Relaxed structures: F-43m AlSb(110) on R-3m RbLaS2(10-14)

3 cells of AlSb(110) on 2 of RbLaS2(10-14), with [1-10] along [1-210]; the film is strained by −1.5% and −1.8% in the plane and +1.2% along its normal. The learned potential PET-MAD placed the film on the substrate, for up to three pairs of terminations. DFT then relaxed up to 6 Å on each side of the interface, with the rest of the substrate held and the rest of the film rigid, and the same atoms of each slab alone.

The interface (33 Al, 12 La, 12 Rb, 24 S and 33 Sb atoms), relaxed in r2SCAN+rVV10:
114
Lattice="4.2953 0 0 0 18.1614 0 0 0 56" pbc="T T F"
S 0.002 1.538 7.403
Rb 2.152 7.984 7.419
S 0.002 10.619 7.403
Rb 2.152 17.065 7.419
La 2.146 3.347 7.701
S 0.001 5.352 7.749
La 2.146 12.428 7.701
S 0.001 14.433 7.749
S 2.147 3.536 10.491
S 2.147 12.617 10.491
La 4.293 5.535 10.619
La 4.293 14.615 10.619
Rb 0.001 0.945 10.651
Rb 0.001 10.025 10.651
S 2.145 7.466 10.823
S 2.145 16.547 10.823
S 0 5.57 13.542
S 0 14.65 13.542
Rb 2.148 2.986 13.746
La 2.148 7.526 13.746
Rb 2.148 12.066 13.746
La 2.148 16.607 13.746
S 0 0.402 13.951
S 0 9.482 13.951
S 2.148 7.601 16.658
S 2.148 16.682 16.658
La 0 0.477 16.862
Rb 0 5.017 16.862
La 0 9.558 16.862
Rb 0 14.098 16.862
S 2.148 2.433 17.067
S 2.148 11.514 17.067
S 4.293 0.534 19.716
S 0.002 9.638 19.787
La 2.145 2.473 19.96
Rb 2.147 6.987 19.976
La 2.151 11.644 19.973
Rb 2.148 16.247 20.117
S 0.002 13.599 20.248
S 4.292 4.484 20.375
S 2.139 2.14 22.693
S 2.155 11.69 22.847
Rb 0.033 9.199 23.039
La 0.004 13.589 23.167
La 4.284 3.934 23.29
S 2.146 15.596 23.65
Rb 4.291 18.072 23.624
S 2.134 5.477 24.416
Al 2.138 15.41 26.038
Sb 4.279 2.45 26.167
Al 2.131 4.053 26.242
Sb 4.254 8.232 26.267
Sb 4.285 13.91 26.341
Al 2.106 9.518 27.018
Sb 2.13 17.372 28.097
Al 4.277 0.825 28.269
Sb 2.122 5.35 28.551
Al 4.269 6.858 28.554
Sb 2.125 11.428 28.749
Al 4.274 12.92 28.728
Al 2.124 16.088 30.547
Sb 4.272 2.2 30.616
Al 2.124 3.773 30.699
Sb 4.272 8.334 30.741
Al 2.124 9.823 30.821
Sb 4.271 14.544 30.773
Al 4.274 0.812 32.907
Sb 2.124 5.326 32.906
Al 4.274 6.866 32.907
Sb 2.124 11.379 32.906
Al 4.274 12.92 32.907
Sb 2.124 17.433 32.906
Sb 4.271 2.299 35.113
Al 2.126 3.839 35.113
Sb 4.271 8.353 35.113
Al 2.126 9.893 35.113
Sb 4.271 14.406 35.113
Al 2.126 15.947 35.113
Al 4.274 0.812 37.32
Sb 2.124 5.326 37.32
Al 4.274 6.866 37.32
Sb 2.124 11.379 37.32
Al 4.274 12.92 37.32
Sb 2.124 17.433 37.32
Sb 4.271 2.299 39.526
Al 2.126 3.839 39.526
Sb 4.271 8.353 39.526
Al 2.126 9.893 39.526
Sb 4.271 14.406 39.526
Al 2.126 15.947 39.526
Al 4.274 0.812 41.733
Sb 2.124 5.326 41.733
Al 4.274 6.866 41.733
Sb 2.124 11.379 41.733
Al 4.274 12.92 41.733
Sb 2.124 17.433 41.733
Al 2.127 3.815 43.909
Al 2.127 9.869 43.909
Al 2.127 15.922 43.909
Sb 4.275 2.268 43.964
Sb 4.275 8.322 43.964
Sb 4.275 14.376 43.964
Sb 2.127 5.338 46.088
Sb 2.127 11.392 46.088
Sb 2.127 17.445 46.088
Al 4.277 0.842 46.248
Al 4.277 6.896 46.248
Al 4.277 12.95 46.248
Al 2.123 3.341 47.792
Al 2.123 9.395 47.792
Al 2.123 15.448 47.792
Sb 4.27 2.083 48.618
Sb 4.27 8.137 48.618
Sb 4.27 14.191 48.618

The strained slab of F-43m AlSb(110) alone (33 Al and 33 Sb atoms), relaxed in r2SCAN+rVV10:
66
Lattice="4.2953 0 0 0 18.1614 0 0 0 35.84" pbc="T T F"
Sb 4.265 2.072 6.607
Sb 4.265 8.125 6.607
Sb 4.267 14.179 6.607
Al 2.118 3.345 7.425
Al 2.118 9.399 7.425
Al 2.119 15.452 7.425
Al 4.267 0.84 8.991
Al 4.266 6.894 8.991
Al 4.267 12.947 8.991
Sb 2.119 5.337 9.137
Sb 2.119 11.391 9.137
Sb 2.119 17.445 9.137
Sb 4.267 2.266 11.271
Al 2.119 3.817 11.328
Sb 4.267 8.32 11.271
Al 2.119 9.87 11.328
Sb 4.267 14.374 11.271
Al 2.119 15.924 11.328
Al 4.268 0.807 13.506
Sb 2.117 5.32 13.505
Al 4.268 6.861 13.506
Sb 2.117 11.374 13.505
Al 4.268 12.915 13.506
Sb 2.117 17.428 13.505
Sb 4.265 2.293 15.712
Al 2.12 3.834 15.712
Sb 4.265 8.347 15.712
Al 2.12 9.888 15.712
Sb 4.265 14.401 15.712
Al 2.12 15.942 15.712
Al 4.268 0.807 17.919
Sb 2.117 5.32 17.919
Al 4.268 6.861 17.919
Sb 2.117 11.374 17.919
Al 4.268 12.915 17.919
Sb 2.117 17.428 17.919
Sb 4.265 2.293 20.125
Al 2.12 3.834 20.126
Sb 4.265 8.347 20.125
Al 2.12 9.888 20.126
Sb 4.265 14.401 20.125
Al 2.12 15.942 20.126
Al 4.268 0.807 22.332
Sb 2.117 5.32 22.332
Al 4.268 6.861 22.332
Sb 2.117 11.374 22.332
Al 4.268 12.915 22.332
Sb 2.117 17.428 22.332
Al 2.121 3.81 24.508
Al 2.121 9.863 24.508
Al 2.121 15.917 24.508
Sb 4.269 2.263 24.563
Sb 4.269 8.317 24.563
Sb 4.269 14.371 24.563
Sb 2.121 5.333 26.687
Sb 2.121 11.386 26.687
Sb 2.121 17.44 26.687
Al 4.27 0.837 26.847
Al 4.27 6.891 26.847
Al 4.27 12.945 26.847
Al 2.116 3.335 28.391
Al 2.116 9.389 28.391
Al 2.116 15.443 28.391
Sb 4.264 2.078 29.217
Sb 4.264 8.132 29.217
Sb 4.264 14.185 29.217
